Relaxed point defects in BiSbTe2 (P3m1)

Each is one defect in a periodic cell, named by the atoms that it adds and removes. Nearby atoms may have rearranged, and its site needn't be the most stable one. Unless it was free, the lattice is the bulk crystal's, which may come from another functional.

One Bi vacancy (Bi20Sb21Te42), relaxed in r2SCAN+rVV10:
83
Lattice="-8.6159 -7.4616 0 2.154 -11.1923 0 2.154 -3.7308 25.6526" pbc="T T T"
Bi -4.315 -14.931 0.019
Bi -6.485 -11.19 0.018
Bi -2.162 -11.183 0.017
Bi 2.141 -11.19 0.01
Bi -4.308 -7.466 0.035
Bi -0.013 -7.445 0.034
Bi -2.18 -3.736 0.034
Te -6.475 -16.173 1.776
Te -4.322 -12.437 1.767
Te -0.009 -12.432 1.776
Te -6.481 -8.704 1.778
Te -2.158 -8.71 1.793
Te -4.327 -4.982 1.797
Te -0.015 -4.966 1.793
Te -6.46 -13.712 4.755
Te -2.122 -13.662 4.754
Te -4.334 -9.929 4.755
Te -2.152 -6.218 4.785
Te -4.42 -17.465 4.86
Te 0.113 -10.022 4.87
Te 0.01 -2.354 4.868
Bi -4.289 -15.014 6.435
Bi -6.548 -11.163 6.435
Bi -2.082 -11.133 6.438
Bi -0.003 -7.569 6.46
Bi -4.398 -7.406 6.459
Bi -2.059 -3.684 6.456
Te -6.446 -16.171 8.744
Te -2.172 -16.171 8.704
Te 0.005 -12.417 8.745
Te -6.468 -8.709 8.744
Te -2.13 -8.718 8.704
Te 0.009 -4.946 8.705
Te -4.302 -12.432 8.769
Sb -4.369 -14.922 10.608
Sb -2.113 -11.248 10.608
Sb 2.16 -11.19 10.568
Sb -6.422 -11.132 10.609
Sb 0.012 -14.881 10.66
Sb -4.34 -7.472 10.66
Sb 0.037 -7.484 10.661
Te 2.145 -13.66 12.349
Te 0.032 -9.941 12.349
Te -4.306 -17.43 12.35
Te -6.453 -13.693 12.367
Te -2.133 -13.669 12.367
Te -4.316 -9.938 12.367
Te -2.146 -6.215 12.374
Bi -4.278 -19.907 15.234
Bi -2.126 -16.173 15.236
Bi -4.282 -12.442 15.249
Bi 0.015 -12.444 15.235
Bi -2.129 -8.702 15.234
Bi 2.18 -8.703 15.232
Bi 0.017 -4.982 15.232
Sb -4.286 -17.417 16.857
Sb -6.444 -13.682 16.864
Sb -2.13 -13.69 16.871
Sb 2.176 -13.684 16.856
Sb -4.277 -9.952 16.865
Sb 0.026 -9.953 16.855
Sb -2.131 -6.222 16.871
Te -4.323 -19.898 19.824
Te -2.17 -16.168 19.824
Te -4.325 -12.438 19.825
Te -0.013 -12.435 19.822
Te -2.169 -8.709 19.82
Te 2.137 -8.704 19.822
Te -0.016 -4.971 19.823
Sb -2.172 -18.656 21.513
Sb -4.324 -14.92 21.515
Sb -0.012 -14.92 21.513
Sb -6.478 -11.192 21.518
Sb -2.165 -11.192 21.515
Sb 2.139 -11.187 21.516
Sb -0.019 -7.465 21.515
Te -4.318 -17.418 23.528
Te -0.012 -17.41 23.527
Te -2.171 -13.679 23.527
Te 2.138 -13.678 23.523
Te -4.317 -9.952 23.524
Te -0.013 -9.95 23.518
Te 2.137 -6.225 23.523

One Te vacancy (Bi21Sb21Te41), relaxed in r2SCAN+rVV10:
83
Lattice="-8.6159 -7.4616 0 2.154 -11.1923 0 2.154 -3.7308 25.6526" pbc="T T T"
Bi -6.47 -18.399 0.003
Bi -4.534 -15.053 0.006
Bi -6.49 -11.153 0.033
Bi -2.184 -11.235 0.032
Bi 0.221 -7.598 0.006
Bi -4.267 -7.465 0.032
Bi -2.158 -3.734 0.019
Te -4.361 -12.507 1.731
Te 0.037 -12.39 1.725
Te -2.077 -8.717 1.731
Te -6.503 -8.633 1.73
Te -4.379 -4.965 1.726
Te 0.016 -5.044 1.724
Te -4.323 -17.391 4.738
Te -6.453 -13.701 4.737
Te -2.141 -13.673 4.74
Te -4.299 -9.944 4.721
Te 0.032 -9.933 4.737
Te -2.15 -6.209 4.739
Te 0.006 -2.488 4.74
Bi -4.299 -14.919 6.496
Bi -6.451 -11.19 6.476
Bi -2.148 -11.185 6.475
Bi 2.162 -11.19 6.494
Bi -4.303 -7.461 6.475
Bi 0.008 -7.459 6.492
Bi -2.147 -3.728 6.492
Te -6.455 -16.158 8.628
Te -2.144 -16.169 8.635
Te -4.29 -12.42 8.628
Te -0.001 -12.426 8.636
Te -6.451 -8.71 8.63
Te -2.156 -8.695 8.629
Te 0.014 -4.962 8.634
Sb -4.298 -14.922 10.622
Sb 0.007 -14.917 10.613
Sb -6.455 -11.183 10.617
Sb -2.151 -11.187 10.618
Sb 2.156 -11.187 10.619
Sb -4.298 -7.462 10.618
Sb 0.008 -7.452 10.621
Te -4.299 -17.403 12.309
Te -6.454 -13.675 12.311
Te -2.147 -13.673 12.31
Te 2.162 -13.669 12.308
Te -4.301 -9.944 12.316
Te 0.011 -9.941 12.31
Te -2.145 -6.212 12.311
Bi -4.308 -19.895 15.286
Bi -2.155 -16.166 15.289
Bi -4.309 -12.436 15.287
Bi 0 -12.436 15.284
Bi -2.159 -8.707 15.286
Bi 2.153 -8.705 15.287
Bi 0.001 -4.973 15.284
Sb -4.308 -17.409 16.92
Sb -6.464 -13.679 16.918
Sb -2.153 -13.677 16.917
Sb 2.155 -13.678 16.916
Sb -4.311 -9.95 16.92
Sb -0.002 -9.949 16.916
Sb -2.153 -6.219 16.916
Te -4.318 -19.904 19.839
Te -2.167 -16.18 19.868
Te -4.319 -12.438 19.867
Te -0.005 -12.444 19.868
Te -2.158 -8.699 19.861
Te 2.132 -8.714 19.863
Te -0.004 -4.99 19.86
Sb -2.165 -18.666 21.518
Sb -6.473 -11.195 21.516
Sb 2.15 -11.196 21.52
Sb -0.021 -14.97 21.551
Sb -4.347 -14.899 21.554
Sb -2.122 -11.188 21.553
Sb -0.01 -7.469 21.564
Te -4.317 -17.414 23.541
Te -2.163 -13.687 23.53
Te 2.144 -13.689 23.542
Te -4.312 -9.957 23.543
Te -0.073 -17.471 23.589
Te 0.067 -9.981 23.583
Te 2.133 -6.146 23.584
